Relaxed structures from a DFT study of B at the Σ9 (114)[1-10] symmetric tilt grain boundary in bcc Mo

They can include metastable forms and reference structures, such as a clean host or a free molecule. Learned potentials proposed many of the starting structures, and made any amorphous part.

A slab (BMo144), relaxed in r2SCAN with the first 20 atoms held:
145
Lattice="8.9117 0 0 0 9.4523 0 0 0 38.85" pbc="T T F"
Mo 3.34 0.533 18.124
Mo 7.796 0.533 18.124
Mo 1.112 5.259 18.124
Mo 5.568 5.259 18.124
Mo 3.34 3.082 18.81
Mo 7.796 3.082 18.81
Mo 1.112 7.808 18.81
Mo 5.568 7.808 18.81
Mo 1.112 3.729 20.151
Mo 5.568 3.729 20.151
Mo 3.34 8.455 20.151
Mo 7.796 8.455 20.151
Mo 1.112 1.107 20.379
Mo 5.568 1.107 20.379
Mo 3.34 5.833 20.379
Mo 7.796 5.833 20.379
Mo 3.34 3.213 21.536
Mo 7.796 3.213 21.536
Mo 1.112 7.939 21.536
Mo 5.568 7.939 21.536
B 7.795 3.321 6.376
Mo 1.12 1.093 6.482
Mo 5.561 1.093 6.482
Mo 7.795 5.547 6.489
Mo 3.34 5.67 6.489
Mo 1.041 3.539 7.072
Mo 5.636 3.538 7.075
Mo 3.338 8.229 7.135
Mo 7.794 8.257 7.164
Mo 3.338 1.514 7.723
Mo 7.795 1.505 7.753
Mo 1.117 6.197 7.757
Mo 5.56 6.197 7.757
Mo 1.114 8.871 8.432
Mo 5.566 8.872 8.432
Mo 3.339 4.151 8.482
Mo 7.795 4.165 8.578
Mo 1.115 2.074 9.296
Mo 5.564 2.074 9.296
Mo 3.339 6.813 9.261
Mo 7.795 6.822 9.251
Mo 1.125 4.683 10.005
Mo 5.552 4.684 10.005
Mo 3.338 9.406 9.987
Mo 7.795 9.401 10.026
Mo 3.339 2.564 10.741
Mo 1.116 7.299 10.741
Mo 5.563 7.299 10.742
Mo 7.795 2.554 10.761
Mo 1.117 0.451 11.467
Mo 5.562 0.451 11.467
Mo 3.34 5.185 11.485
Mo 7.796 5.191 11.494
Mo 3.34 7.814 12.241
Mo 7.795 7.819 12.239
Mo 1.112 3.09 12.253
Mo 5.567 3.09 12.252
Mo 3.339 0.993 12.953
Mo 7.795 0.997 12.963
Mo 1.112 5.717 12.961
Mo 5.567 5.716 12.961
Mo 3.34 3.628 13.727
Mo 7.796 3.629 13.729
Mo 1.111 8.355 13.722
Mo 5.569 8.355 13.722
Mo 1.112 1.516 14.444
Mo 5.567 1.516 14.444
Mo 3.34 6.247 14.454
Mo 7.796 6.247 14.457
Mo 1.113 4.143 15.207
Mo 5.568 4.142 15.206
Mo 3.341 8.866 15.202
Mo 7.796 8.865 15.205
Mo 3.34 2.017 15.927
Mo 7.797 2.017 15.929
Mo 1.114 6.747 15.924
Mo 5.568 6.747 15.924
Mo 3.341 4.676 16.702
Mo 7.797 4.677 16.701
Mo 1.113 9.4 16.705
Mo 5.568 9.401 16.704
Mo 1.113 2.556 17.422
Mo 5.57 2.556 17.422
Mo 3.341 7.281 17.428
Mo 7.797 7.282 17.429
Mo 3.34 0.647 22.167
Mo 7.796 0.647 22.166
Mo 1.112 5.373 22.167
Mo 5.568 5.373 22.167
Mo 1.113 2.684 22.931
Mo 5.569 2.684 22.931
Mo 3.341 7.41 22.932
Mo 7.797 7.41 22.932
Mo 1.113 0.084 23.63
Mo 5.569 0.084 23.63
Mo 3.341 4.81 23.63
Mo 7.797 4.81 23.63
Mo 3.34 2.155 24.423
Mo 7.795 2.155 24.423
Mo 1.112 6.881 24.423
Mo 5.567 6.881 24.423
Mo 1.112 4.278 25.135
Mo 5.568 4.278 25.135
Mo 3.34 9.004 25.135
Mo 7.796 9.004 25.135
Mo 1.111 1.646 25.885
Mo 5.567 1.646 25.885
Mo 3.339 6.372 25.885
Mo 7.795 6.372 25.885
Mo 3.34 3.756 26.596
Mo 7.796 3.756 26.596
Mo 1.112 8.482 26.596
Mo 5.568 8.482 26.596
Mo 3.339 1.113 27.388
Mo 7.795 1.113 27.388
Mo 1.111 5.84 27.388
Mo 5.567 5.84 27.388
Mo 1.111 3.229 28.104
Mo 5.567 3.229 28.104
Mo 3.339 7.956 28.104
Mo 7.795 7.956 28.104
Mo 1.11 0.617 28.847
Mo 5.566 0.617 28.847
Mo 3.338 5.343 28.847
Mo 7.794 5.343 28.847
Mo 3.339 2.735 29.561
Mo 7.795 2.735 29.561
Mo 1.111 7.462 29.561
Mo 5.567 7.462 29.561
Mo 3.339 0.069 30.401
Mo 7.795 0.069 30.401
Mo 1.111 4.796 30.401
Mo 5.567 4.796 30.401
Mo 1.111 2.155 31.093
Mo 5.567 2.155 31.093
Mo 3.339 6.881 31.093
Mo 7.795 6.881 31.093
Mo 3.338 4.172 31.713
Mo 7.794 4.172 31.712
Mo 1.11 8.899 31.712
Mo 5.566 8.899 31.712
Mo 3.339 1.714 32.356
Mo 7.795 1.714 32.356
Mo 1.111 6.44 32.356
Mo 5.567 6.44 32.356
